Relaxed structures: P-3m1 CaMg2N2(10-11) on C2/c Ta2O5(110)

3 cells of CaMg2N2(10-11) on 2 of Ta2O5(110), with [2-1-1-3] along [1-10]; the film is strained by +4.8% and −2.2% in the plane and −1.1% along its normal. The learned potential PET-MAD placed the film on the substrate, for up to three pairs of terminations. DFT then relaxed up to 6 Å on each side of the interface, with the rest of the substrate held and the rest of the film rigid, and the same atoms of each slab alone.

The interface (21 Ca, 42 Mg, 42 N, 80 O and 32 Ta atoms), relaxed in r2SCAN+rVV10:
217
Lattice="-1.585 6.6548 0 -11.0218 0 0 0 0 50.4" pbc="T T F"
O -9.957 6.513 7.129
O -4.446 6.513 7.129
O -8.931 3.45 7.262
O -3.42 3.45 7.262
Ta -8.878 1.623 7.775
Ta -3.367 1.623 7.775
O -11.392 3.926 8.183
O -5.881 3.926 8.183
O -10.588 1.407 8.282
O -5.077 1.407 8.282
Ta -9.732 5.003 8.371
Ta -4.222 5.003 8.371
O -7.684 1.763 9.139
O -2.173 1.763 9.139
O -8.17 5.627 9.219
O -2.66 5.627 9.219
Ta -11.549 2.69 9.605
Ta -6.038 2.69 9.605
O -10.886 5.959 9.695
O -5.375 5.959 9.695
O -9.727 3.523 10.031
O -4.217 3.523 10.031
Ta -12.444 6.007 10.74
Ta -6.933 6.007 10.74
O -11.137 1.186 10.843
O -5.626 1.186 10.843
O -7.01 3.858 10.765
O -1.5 3.858 10.765
O -8.46 1.565 11.762
O -2.949 1.565 11.762
Ta -8.825 3.437 11.809
Ta -3.314 3.437 11.809
O -8.717 5.546 11.861
O -3.206 5.546 11.861
O -11.486 5.787 12.541
O -5.976 5.787 12.541
O -10.363 3.413 12.801
O -4.852 3.413 12.801
Ta -8.113 0.199 13.027
Ta -2.603 0.199 13.027
O -7.607 3.611 13.31
O -2.096 3.611 13.31
O -6.585 0.906 13.779
O -1.074 0.906 13.779
Ta -11.589 4.319 14.063
Ta -6.078 4.319 14.063
O -9.34 1.105 14.288
O -3.829 1.105 14.288
O -9.801 5.385 14.548
O -4.29 5.385 14.548
O -7.046 5.638 15.196
O -1.535 5.638 15.196
Ta -10.869 1.094 15.321
Ta -5.358 1.094 15.321
O -11.229 2.971 15.37
O -5.718 2.971 15.37
O -8.474 3.305 16.226
O -2.963 3.305 16.226
Ta -8.834 5.182 16.275
Ta -3.323 5.182 16.275
O -7.146 0.638 16.4
O -1.635 0.638 16.4
O -9.902 0.891 17.048
O -4.391 0.891 17.048
O -10.363 5.171 17.308
O -4.852 5.171 17.308
Ta -8.113 1.957 17.534
Ta -2.603 1.957 17.534
O -7.607 5.37 17.817
O -2.096 5.37 17.817
O -6.585 2.665 18.286
O -1.074 2.665 18.286
Ta -11.589 6.077 18.569
Ta -6.078 6.077 18.569
O -9.34 2.863 18.795
O -3.829 2.863 18.795
O -8.216 0.489 19.055
O -2.705 0.489 19.055
O -10.989 0.742 19.729
O -5.452 0.727 19.707
Ta -10.888 2.858 19.814
Ta -5.341 2.86 19.826
O -11.264 4.73 19.872
O -5.696 4.728 19.857
Ta -7.243 0.208 20.747
O -8.547 5.009 20.662
Ta -1.72 0.282 20.847
O -7.149 2.362 20.804
O -1.643 2.466 21.011
O -2.954 5.093 21.028
O -9.948 2.713 21.549
O -4.398 2.704 21.572
O -8.821 0.221 21.732
O -3.279 0.289 21.837
Ta -8.124 3.586 21.917
O -6.084 0.477 22.288
Ta -2.541 3.662 22.305
O -0.532 0.567 22.408
O -6.511 4.376 22.487
Ta -4.553 1.242 23.014
Ta -9.907 1.112 23.091
O -1.068 4.279 23.173
O -8.212 2.221 23.34
O -8.835 4.771 23.444
O -2.854 2.254 23.728
O -3.809 4.66 23.717
O -5.506 2.513 24.142
Ta -5.601 4.667 24.113
O -10.607 2.524 24.297
Ta -10.385 4.524 24.383
O -11.117 6.401 24.354
O -5.963 6.542 24.39
Mg -7.381 2.423 25.072
Mg -1.353 2.482 25.219
Mg -4.011 2.993 25.626
N -5.976 4.265 26.013
N -9.874 4.503 26.186
N -2.357 4.061 26.391
Ca -7.831 6.241 26.354
Ca -11.866 6.081 26.529
Ca -4.18 6.294 26.471
N -7.858 1.424 26.727
N -0.782 1.219 26.791
N -4.263 1.389 26.936
Mg -9.839 2.386 27.027
Mg -6.069 2.344 27.393
Mg -2.43 2.316 27.559
Mg -9.764 4.778 28.326
Mg -2.44 4.719 28.402
Mg -6.058 4.792 28.371
N -7.891 5.682 28.899
N -11.573 5.694 28.975
N -4.237 5.666 28.968
Ca -8.081 0.942 29.083
Ca -4.365 0.895 29.223
Ca -0.605 0.926 29.197
N -9.784 2.821 29.259
N -6.104 2.863 29.388
N -2.41 2.816 29.518
Mg -11.583 3.746 29.991
Mg -7.938 3.742 29.959
Mg -4.26 3.731 30.021
Mg -11.499 6.148 31.05
Mg -7.825 6.148 31.05
Mg -4.151 6.148 31.05
N -8.061 0.418 31.671
N -4.387 0.418 31.671
N -0.713 0.418 31.671
Ca -9.8 2.3 31.864
Ca -6.126 2.3 31.864
Ca -2.452 2.3 31.864
N -11.539 4.181 32.058
N -7.865 4.181 32.058
N -4.192 4.181 32.058
Mg -9.686 5.106 32.678
Mg -6.012 5.106 32.678
Mg -2.338 5.106 32.678
Mg -8.026 0.845 33.743
Mg -4.352 0.845 33.743
Mg -0.678 0.845 33.743
N -9.847 1.77 34.364
N -6.173 1.77 34.364
N -2.499 1.77 34.364
Ca -11.585 3.652 34.557
Ca -7.911 3.652 34.557
Ca -4.238 3.652 34.557
N -9.651 5.534 34.751
N -5.977 5.534 34.751
N -2.303 5.534 34.751
Mg -11.472 6.458 35.371
Mg -7.798 6.458 35.371
Mg -4.124 6.458 35.371
Mg -9.811 2.198 36.436
Mg -6.137 2.198 36.436
Mg -2.463 2.198 36.436
N -11.632 3.123 37.057
N -7.958 3.123 37.057
N -4.285 3.123 37.057
Ca -9.697 5.004 37.25
Ca -6.023 5.004 37.25
Ca -2.349 5.004 37.25
N -9.852 0.231 37.444
N -6.178 0.231 37.444
N -2.504 0.231 37.444
Mg -7.999 1.156 38.065
Mg -4.325 1.156 38.065
Mg -0.651 1.156 38.065
Mg -11.573 3.573 39.118
Mg -7.899 3.573 39.118
Mg -4.225 3.573 39.118
N -9.722 4.504 39.7
N -6.048 4.504 39.7
N -2.374 4.504 39.7
Ca -11.459 6.408 39.928
Ca -7.785 6.408 39.928
Ca -4.112 6.408 39.928
N -7.935 1.622 40.157
N -4.261 1.622 40.157
N -0.588 1.622 40.157
Mg -9.752 2.56 40.774
Mg -6.078 2.56 40.774
Mg -2.404 2.56 40.774
Mg -9.657 5.007 41.739
Mg -5.983 5.007 41.739
Mg -2.309 5.007 41.739
N -11.488 5.922 42.349
N -7.814 5.922 42.349
N -4.141 5.922 42.349
Ca -7.969 1.075 42.69
Ca -4.295 1.075 42.69
Ca -0.621 1.075 42.69
N -9.671 3.089 42.824
N -5.997 3.089 42.824
N -2.323 3.089 42.824
Mg -11.495 4.022 43.324
Mg -7.821 4.022 43.324
Mg -4.147 4.022 43.324

The strained slab of P-3m1 CaMg2N2(10-11) alone (21 Ca, 42 Mg and 42 N atoms), relaxed in r2SCAN+rVV10:
105
Lattice="-1.585 6.6548 0 -11.0218 0 0 0 0 30.72" pbc="T T F"
Mg -11.692 3.305 6.608
Mg -8.018 3.306 6.608
Mg -4.344 3.308 6.608
N -9.845 4.235 7.097
N -6.172 4.236 7.097
N -2.496 4.237 7.097
Ca -11.515 6.267 7.226
Ca -7.84 6.27 7.225
Ca -4.164 6.272 7.225
N -8.027 1.401 7.572
N -4.352 1.402 7.572
N -0.68 1.4 7.572
Mg -9.857 2.322 8.178
Mg -6.183 2.324 8.178
Mg -2.509 2.325 8.179
Mg -9.749 4.775 9.14
Mg -6.074 4.776 9.14
Mg -2.401 4.776 9.142
N -11.565 5.719 9.751
N -7.891 5.718 9.751
N -4.218 5.719 9.751
Ca -8.052 0.918 9.994
Ca -4.378 0.918 9.994
Ca -0.704 0.919 9.995
N -9.78 2.824 10.211
N -6.106 2.824 10.211
N -2.432 2.825 10.212
Mg -11.601 3.756 10.794
Mg -7.927 3.756 10.794
Mg -4.254 3.756 10.795
Mg -11.508 6.167 11.854
Mg -7.834 6.167 11.854
Mg -4.16 6.167 11.854
N -8.07 0.438 12.474
N -4.396 0.438 12.474
N -0.722 0.438 12.474
Ca -9.809 2.319 12.667
Ca -6.135 2.319 12.667
Ca -2.461 2.319 12.667
N -11.548 4.201 12.861
N -7.874 4.201 12.861
N -4.201 4.201 12.861
Mg -9.695 5.126 13.482
Mg -6.021 5.126 13.482
Mg -2.347 5.126 13.482
Mg -8.035 0.865 14.547
Mg -4.361 0.865 14.547
Mg -0.687 0.865 14.547
N -9.856 1.79 15.167
N -6.182 1.79 15.167
N -2.508 1.79 15.167
Ca -11.594 3.672 15.36
Ca -7.92 3.672 15.36
Ca -4.247 3.672 15.36
N -9.66 5.553 15.554
N -5.986 5.553 15.554
N -2.312 5.553 15.554
Mg -11.481 6.478 16.175
Mg -7.807 6.478 16.175
Mg -4.133 6.478 16.175
Mg -9.82 2.218 17.24
Mg -6.146 2.218 17.24
Mg -2.472 2.218 17.24
N -11.641 3.143 17.86
N -7.968 3.143 17.86
N -4.294 3.143 17.86
Ca -9.706 5.024 18.054
Ca -6.032 5.024 18.054
Ca -2.358 5.024 18.054
N -9.861 0.251 18.247
N -6.187 0.251 18.247
N -2.513 0.251 18.247
Mg -8.008 1.176 18.868
Mg -4.334 1.176 18.868
Mg -0.66 1.176 18.868
Mg -11.582 3.593 19.921
Mg -7.908 3.593 19.921
Mg -4.234 3.593 19.921
N -9.731 4.523 20.504
N -6.057 4.523 20.504
N -2.383 4.523 20.504
Ca -11.468 6.428 20.731
Ca -7.795 6.428 20.731
Ca -4.121 6.428 20.731
N -7.944 1.642 20.96
N -4.271 1.642 20.96
N -0.597 1.642 20.96
Mg -9.761 2.58 21.577
Mg -6.087 2.58 21.577
Mg -2.413 2.58 21.577
Mg -9.666 5.027 22.542
Mg -5.992 5.027 22.542
Mg -2.318 5.027 22.542
N -11.497 5.942 23.152
N -7.823 5.942 23.152
N -4.149 5.942 23.152
Ca -7.978 1.095 23.493
Ca -4.304 1.095 23.493
Ca -0.63 1.095 23.493
N -9.68 3.109 23.628
N -6.006 3.109 23.628
N -2.332 3.109 23.628
Mg -11.504 4.042 24.128
Mg -7.83 4.042 24.128
Mg -4.156 4.042 24.128
